Relaxed surfaces of CuC2N2S2 (P-1)

Miller indices refer to the conventional cell with roughly a = 3.9 Å, b = 5.4 Å, c = 6.1 Å, alpha = 78.5°, beta = 85.1°, gamma = 72.2°. A slab's termination, or an adsorbate's site, needn't be the most stable one. Unless it was free, the lattice is the bulk crystal's, which may come from another functional.

A (101) slab (32 C, 16 Cu, 32 N and 32 S atoms), relaxed in r2SCAN+rVV10:
112
Lattice="10.9414 0 0 5.1552 13.6932 0 0 0 23.7341" pbc="T T F"
S 2.266 3.376 7.031
S 7.737 3.376 7.032
S 7.567 10.218 7.031
S 13.039 10.218 7.031
C 6.203 2.839 7.112
C 11.674 2.839 7.112
C 6.034 9.681 7.112
C 11.505 9.682 7.112
N 2.078 0.262 7.2
N 7.549 0.262 7.2
N 5.095 2.469 7.164
N 10.566 2.469 7.165
C 6.273 6.732 7.232
C 11.743 6.732 7.232
N 7.38 7.104 7.203
N 12.851 7.103 7.204
N 4.926 9.312 7.165
N 10.397 9.313 7.165
C 6.126 13.582 7.228
C 11.597 13.582 7.228
Cu 3.577 1.385 7.291
Cu 9.048 1.385 7.291
S 4.734 6.199 7.277
S 10.204 6.199 7.276
Cu 3.407 8.228 7.293
Cu 8.878 8.228 7.293
S 10.058 13.049 7.273
S 15.528 13.048 7.273
S 3.515 1.533 10.17
S 8.986 1.532 10.17
S 3.348 8.377 10.171
S 8.819 8.377 10.171
N 0.875 0.616 10.307
N 6.345 0.616 10.307
C 1.979 0.993 10.258
C 7.45 0.993 10.258
N 3.158 5.241 10.311
N 8.628 5.241 10.311
Cu 4.67 6.348 10.313
Cu 10.141 6.348 10.313
N 6.179 7.46 10.311
N 11.649 7.46 10.311
C 7.283 7.837 10.26
C 12.754 7.837 10.261
C 7.374 11.715 10.347
C 12.845 11.715 10.347
N 8.48 12.09 10.306
N 13.95 12.09 10.306
Cu 9.992 13.196 10.309
Cu 15.463 13.196 10.309
S 5.987 4.327 10.426
S 11.458 4.327 10.426
C 2.052 4.866 10.351
C 7.523 4.866 10.351
S 5.839 11.175 10.423
S 11.309 11.175 10.423
S 4.592 6.544 13.311
S 10.063 6.544 13.311
S 9.914 13.392 13.308
S 15.385 13.392 13.308
N 4.401 3.41 13.427
N 9.871 3.41 13.427
Cu 5.909 4.523 13.425
Cu 11.38 4.523 13.425
N 7.422 5.629 13.428
N 12.892 5.629 13.428
C 3.056 6.005 13.387
C 8.527 6.005 13.387
N 4.252 10.259 13.423
N 9.723 10.259 13.423
Cu 5.761 11.371 13.421
Cu 11.232 11.371 13.421
N 7.273 12.478 13.423
N 12.744 12.478 13.423
C 8.378 12.853 13.383
C 13.849 12.853 13.383
C 3.296 3.033 13.476
C 8.767 3.033 13.476
C 8.618 9.882 13.474
C 14.089 9.882 13.473
S 1.761 2.494 13.564
S 7.231 2.493 13.564
S 7.083 9.342 13.563
S 12.554 9.342 13.563
Cu 1.699 2.641 16.443
Cu 7.17 2.641 16.443
Cu 7.023 9.491 16.441
Cu 12.494 9.492 16.441
N 3.197 3.764 16.534
N 8.668 3.764 16.534
C 4.305 4.137 16.506
C 9.776 4.137 16.506
S 5.844 4.671 16.461
S 11.314 4.671 16.461
N 8.521 10.615 16.531
N 13.992 10.616 16.53
C 4.158 10.988 16.503
C 9.629 10.988 16.503
S 5.698 11.52 16.458
S 11.168 11.52 16.457
C 4.543 1.187 16.622
C 10.013 1.187 16.622
N 5.651 1.556 16.57
N 11.122 1.557 16.569
C 4.397 8.037 16.623
C 9.868 8.038 16.622
N 5.505 8.407 16.569
N 10.976 8.407 16.569
S 3.009 0.65 16.702
S 8.48 0.65 16.703
S 2.863 7.501 16.703
S 8.334 7.501 16.704

A (100) slab (24 C, 12 Cu, 24 N and 24 S atoms), relaxed in r2SCAN+rVV10:
84
Lattice="10.9414 0 0 -3.293 11.8072 0 0 0 23.7159" pbc="T T F"
S 1.179 1.836 7.039
S 6.649 1.836 7.039
S 2.286 7.75 7.038
S 7.756 7.75 7.038
C -0.356 1.428 7.391
C 5.115 1.427 7.391
C 0.751 7.338 7.385
C 6.222 7.338 7.385
N 4.005 1.147 7.631
N 9.476 1.147 7.631
N -0.359 7.055 7.622
N 5.112 7.055 7.622
Cu 2.486 0.292 8.314
Cu 7.956 0.292 8.314
Cu 3.593 6.2 8.305
Cu 9.064 6.2 8.305
N 2.098 5.193 8.826
N 7.569 5.193 8.826
N -2.303 11.094 8.838
N 3.168 11.094 8.839
C 0.99 4.893 9.047
C 6.461 4.893 9.047
C 2.06 10.794 9.058
C 7.531 10.794 9.058
S -0.55 4.471 9.37
S 4.921 4.471 9.37
S 0.52 10.371 9.38
S 5.99 10.371 9.379
S 2.41 1.929 10.684
S 7.881 1.929 10.683
S -1.952 7.836 10.677
S 3.519 7.836 10.677
C 0.874 1.516 11.044
C 6.345 1.516 11.044
C 1.983 7.422 11.035
C 7.454 7.422 11.035
N -0.23 1.222 11.287
N 5.241 1.222 11.288
N 0.879 7.128 11.277
N 6.35 7.128 11.277
Cu 3.73 0.273 11.863
Cu 9.2 0.273 11.863
Cu -0.632 6.178 11.853
Cu 4.839 6.178 11.853
N 3.328 5.229 12.428
N 8.798 5.23 12.428
N -1.074 11.131 12.439
N 4.396 11.131 12.439
C 2.224 4.936 12.672
C 7.695 4.936 12.672
C -2.178 10.837 12.681
C 3.293 10.837 12.681
S 0.688 4.523 13.032
S 6.159 4.523 13.032
S 1.757 10.423 13.039
S 7.227 10.423 13.039
S 3.648 1.981 14.346
S 9.119 1.981 14.346
S -0.715 7.888 14.336
S 4.756 7.888 14.337
C 2.108 1.559 14.669
C 7.578 1.559 14.669
C 3.216 7.465 14.658
C 8.686 7.465 14.658
N 1 1.259 14.89
N 6.471 1.259 14.89
N 2.108 7.165 14.877
N 7.578 7.165 14.877
Cu 4.975 0.252 15.41
Cu 10.446 0.252 15.41
Cu 0.612 6.16 15.402
Cu 6.083 6.16 15.402
N -0.907 5.305 16.085
N 4.564 5.305 16.085
N 0.164 11.204 16.094
N 5.634 11.204 16.094
C 3.454 5.024 16.325
C 8.924 5.025 16.325
C -0.946 10.921 16.331
C 4.524 10.921 16.331
S 1.919 4.616 16.677
S 7.39 4.616 16.677
S -2.481 10.509 16.678
S 2.99 10.509 16.678

A (10-1) slab (32 C, 16 Cu, 32 N and 32 S atoms), relaxed in r2SCAN+rVV10:
112
Lattice="10.9414 0 0 -0.7998 14.0048 0 0 0 27.0078" pbc="T T F"
S -0.074 2.67 7.069
S 5.396 2.67 7.069
S 2.275 9.681 7.066
S 7.746 9.681 7.066
C 3.862 2.497 7.578
C 9.333 2.497 7.578
C 0.741 9.507 7.576
C 6.212 9.507 7.576
N 2.752 2.376 7.926
N 8.222 2.376 7.926
N -0.37 9.384 7.923
N 5.101 9.385 7.923
Cu 1.233 2.01 8.958
Cu 6.703 2.01 8.958
Cu 3.582 9.016 8.954
Cu 9.053 9.016 8.954
N 5.208 1.433 9.932
N 10.679 1.433 9.932
N 2.087 8.436 9.926
N 7.557 8.436 9.926
S 1.173 4.67 10.089
S 6.644 4.669 10.089
S 3.521 11.674 10.09
S 8.992 11.674 10.091
C 4.1 1.295 10.276
C 9.571 1.295 10.276
C 0.978 8.298 10.27
C 6.449 8.298 10.27
C 5.106 4.512 10.605
C 10.577 4.512 10.605
C 1.983 11.514 10.606
C 7.454 11.514 10.606
S 2.559 1.102 10.771
S 8.03 1.102 10.771
S 4.909 8.106 10.766
S 10.38 8.106 10.766
N 4 4.391 10.961
N 9.471 4.391 10.961
N 0.877 11.392 10.962
N 6.348 11.392 10.962
Cu 2.493 3.897 11.966
Cu 7.964 3.897 11.966
Cu 4.841 10.897 11.966
Cu 10.312 10.898 11.966
N 0.981 3.399 12.956
N 6.452 3.399 12.956
N 3.328 10.398 12.955
N 8.799 10.399 12.955
S 2.411 6.648 13.182
S 7.881 6.648 13.182
S -0.713 13.65 13.183
S 4.758 13.65 13.183
C -0.125 3.269 13.31
C 5.346 3.269 13.31
C 2.223 10.269 13.31
C 7.694 10.27 13.31
C 0.875 6.474 13.698
C 6.346 6.473 13.698
C 3.222 13.474 13.698
C 8.693 13.474 13.698
S 3.81 3.093 13.825
S 9.281 3.093 13.825
S 0.687 10.095 13.826
S 6.158 10.095 13.826
N -0.231 6.345 14.053
N 5.24 6.345 14.053
N 2.117 13.344 14.052
N 7.587 13.345 14.052
Cu 3.728 5.845 15.042
Cu 9.198 5.846 15.042
Cu 0.604 12.846 15.042
Cu 6.075 12.846 15.042
N 2.221 5.351 16.046
N 7.692 5.351 16.046
N 4.568 12.352 16.047
N 10.039 12.352 16.047
S 1.338 1.636 16.237
S 6.809 1.636 16.237
S 3.66 8.637 16.242
S 9.13 8.637 16.242
C 1.115 5.229 16.401
C 6.585 5.229 16.401
C 3.462 12.231 16.402
C 8.933 12.231 16.402
C 5.268 1.443 16.732
C 10.739 1.443 16.732
C 2.119 8.445 16.738
C 7.59 8.445 16.738
S 5.048 5.069 16.917
S 10.518 5.069 16.917
S 1.924 12.073 16.919
S 7.395 12.074 16.919
N 4.16 1.305 17.076
N 9.631 1.305 17.076
N 1.011 8.307 17.082
N 6.482 8.307 17.082
Cu 2.665 0.729 18.05
Cu 8.136 0.728 18.05
Cu 4.986 7.727 18.054
Cu 10.457 7.727 18.054
N 1.146 0.363 19.082
N 6.617 0.362 19.082
N 3.467 7.359 19.085
N 8.938 7.358 19.085
C 0.036 0.241 19.429
C 5.506 0.241 19.429
C 2.357 7.237 19.432
C 7.828 7.236 19.432
S 3.972 0.068 19.939
S 9.443 0.068 19.939
S 0.823 7.062 19.942
S 6.293 7.062 19.942

A (11-1) slab (32 C, 16 Cu, 32 N and 32 S atoms), relaxed in r2SCAN+rVV10:
112
Lattice="5.5628 0 0 2.8474 29.4013 0 0 0 23.6729" pbc="T T F"
S 3.665 2.493 6.961
S 2.976 9.841 6.965
S 2.307 17.193 6.961
S 7.182 24.541 6.965
C 2.177 1.88 7.206
C 1.488 9.228 7.211
C 6.382 16.58 7.206
C 5.694 23.929 7.211
N 1.101 1.444 7.348
N 5.305 16.144 7.348
N 3.111 6.648 7.398
N 5.974 8.792 7.354
N 2.443 14 7.393
N 7.317 21.349 7.397
N 4.617 23.493 7.354
N 6.649 28.701 7.393
Cu 5 0.685 7.702
C 2.183 5.984 7.669
Cu 4.31 8.033 7.709
C 1.513 13.337 7.663
Cu 3.642 15.385 7.703
C 6.389 20.685 7.668
Cu 2.953 22.734 7.708
C 5.719 28.038 7.662
S 0.91 5.047 8.029
S 5.801 12.402 8.022
S 5.116 19.748 8.029
S 4.445 27.103 8.021
S 5.32 0.327 10.012
S 4.631 7.675 10.017
S 3.962 15.028 10.012
S 3.274 22.376 10.016
N 4.789 4.131 10.291
C 3.239 6.889 10.333
N 4.119 11.484 10.286
C 2.569 14.242 10.329
N 3.432 18.832 10.291
C 7.444 21.59 10.333
N 2.762 26.185 10.286
C 6.775 28.943 10.328
Cu 0.714 5.259 10.417
Cu 5.606 12.614 10.411
Cu 4.92 19.96 10.417
Cu 4.249 27.315 10.41
C 3.795 3.565 10.529
C 3.125 10.92 10.524
C 2.438 18.266 10.529
C 7.331 25.621 10.524
N 2.248 6.32 10.58
N 1.579 13.673 10.574
N 6.454 21.021 10.579
N 5.785 28.374 10.574
S 1.733 10.139 10.85
S 5.939 24.839 10.85
S 2.404 2.783 10.855
S 6.609 17.484 10.855
S 6.019 5.547 12.823
S 5.348 12.902 12.818
S 4.662 20.247 12.823
S 3.991 27.603 12.818
N 0.61 2.012 13.099
C 4.627 4.765 13.149
N 5.503 9.365 13.093
C 3.957 12.12 13.144
N 4.816 16.713 13.099
C 3.27 19.466 13.149
N 4.146 24.066 13.093
C 2.6 26.821 13.144
C 5.183 1.443 13.345
Cu 2.145 3.071 13.262
C 4.513 8.796 13.34
Cu 1.475 10.426 13.256
C 3.826 16.143 13.344
Cu 6.351 17.772 13.262
C 3.156 23.497 13.34
Cu 5.681 25.127 13.256
N 3.632 4.201 13.387
N 2.963 11.554 13.382
N 2.276 18.902 13.387
N 7.169 26.255 13.381
S 3.79 0.657 13.661
S 3.121 8.01 13.657
S 2.433 15.358 13.66
S 7.326 22.711 13.656
S 1.279 10.638 15.644
S 5.485 25.339 15.644
S 1.95 3.283 15.651
S 6.156 17.984 15.651
Cu 4.11 0.3 15.97
C 0.675 2.348 16.011
Cu 3.442 7.652 15.965
C 5.569 9.701 16.005
Cu 2.753 15.001 15.97
C 4.881 17.049 16.01
Cu 7.648 22.352 15.964
C 4.212 24.402 16.004
N 5.309 1.685 16.28
N 1.778 6.893 16.319
N 4.641 9.037 16.276
N 6.652 14.242 16.325
N 3.952 16.386 16.28
N 5.984 21.594 16.319
N 3.284 23.738 16.275
N 5.294 28.942 16.325
C 0.701 6.457 16.462
C 5.576 13.806 16.467
C 4.907 21.158 16.462
C 4.217 28.506 16.467
S 4.776 5.845 16.708
S 4.088 13.193 16.712
S 3.419 20.545 16.708
S 2.729 27.893 16.712

A (110) slab (32 C, 16 Cu, 32 N and 32 S atoms), relaxed in r2SCAN+rVV10:
112
Lattice="5.5628 0 0 -2.6435 23.8347 0 0 0 27.9147" pbc="T T F"
S 0.914 0.9 6.963
S 1.63 6.868 6.97
S 2.375 12.824 6.965
S 3.093 18.78 6.969
C 4.987 0.488 7.469
C 0.14 6.454 7.474
C 0.885 12.411 7.47
C 1.603 18.367 7.474
N 3.907 0.18 7.8
N 4.623 6.145 7.805
N -0.195 12.103 7.801
N 0.524 18.059 7.806
Cu 2.965 5.639 8.483
Cu 3.71 11.598 8.479
Cu -1.134 17.554 8.483
Cu -0.395 23.509 8.478
N 1.784 4.261 8.881
N 2.529 10.22 8.878
N 3.248 16.176 8.882
N -1.575 22.131 8.879
C 0.868 3.788 9.439
C 1.61 9.749 9.435
C 2.331 15.704 9.441
C 3.069 21.661 9.436
S 5.172 3.121 10.214
S 0.349 9.084 10.209
S 1.072 15.037 10.216
S 1.807 20.998 10.21
S 2.561 0.503 10.665
S 3.282 6.46 10.671
S 4.024 12.422 10.667
S -0.818 18.376 10.672
C 1.889 5.921 11.322
C 2.631 11.882 11.317
C 3.352 17.836 11.323
C -1.476 23.798 11.315
N 0.896 5.535 11.803
N 1.638 11.496 11.799
N 2.36 17.45 11.805
N -2.468 23.413 11.797
Cu 4.935 4.51 12.171
Cu 0.114 10.471 12.167
Cu 0.836 16.425 12.173
Cu 1.571 22.388 12.166
N 3.44 3.474 12.604
N 4.183 9.434 12.601
N -0.659 15.389 12.607
N 0.077 21.352 12.601
C 2.452 3.099 13.103
C 3.195 9.06 13.1
C -1.647 15.015 13.106
C -0.911 20.977 13.099
S 1.069 2.57 13.78
S 1.811 8.532 13.776
S 2.532 14.486 13.783
S 3.268 20.449 13.776
S 4.677 5.908 14.139
S -0.144 11.87 14.135
S 0.576 17.826 14.139
S 1.312 23.788 14.132
C 3.293 5.38 14.815
C 4.035 11.341 14.811
C -0.808 17.297 14.815
C -0.072 23.26 14.808
N 2.304 5.006 15.313
N 3.048 10.966 15.31
N -1.796 16.923 15.314
N -1.06 22.886 15.307
Cu 0.81 3.969 15.748
Cu 1.553 9.93 15.744
Cu 2.273 15.887 15.749
Cu 3.008 21.85 15.741
N 4.849 2.944 16.115
N 0.029 8.905 16.112
N 0.749 14.861 16.117
N 1.484 20.825 16.109
C 3.857 2.558 16.597
C 4.599 8.519 16.593
C -0.243 14.476 16.599
C 0.492 20.439 16.592
S 2.464 2.018 17.248
S 3.205 7.979 17.243
S 3.926 13.936 17.25
S -0.901 19.899 17.243
S 0.576 5.356 17.705
S 1.316 11.319 17.7
S 2.037 17.276 17.705
S 2.772 23.237 17.698
C 4.877 4.691 18.48
C 0.057 10.651 18.476
C 0.775 16.613 18.479
C 1.513 22.571 18.474
N 3.959 4.22 19.037
N -0.86 10.179 19.034
N -0.144 16.143 19.036
N 0.596 22.099 19.032
Cu 2.778 2.842 19.436
Cu 3.522 8.801 19.432
Cu -1.324 14.765 19.436
Cu -0.584 20.721 19.431
N 1.119 2.337 20.114
N 1.864 8.295 20.109
N 2.58 14.26 20.115
N 3.32 20.215 20.109
C 0.04 2.029 20.445
C 0.785 7.986 20.44
C 1.501 13.952 20.446
C 2.241 19.907 20.441
S -0.705 7.572 20.944
S 0.751 19.495 20.946
S 4.113 1.616 20.95
S 0.011 13.54 20.951
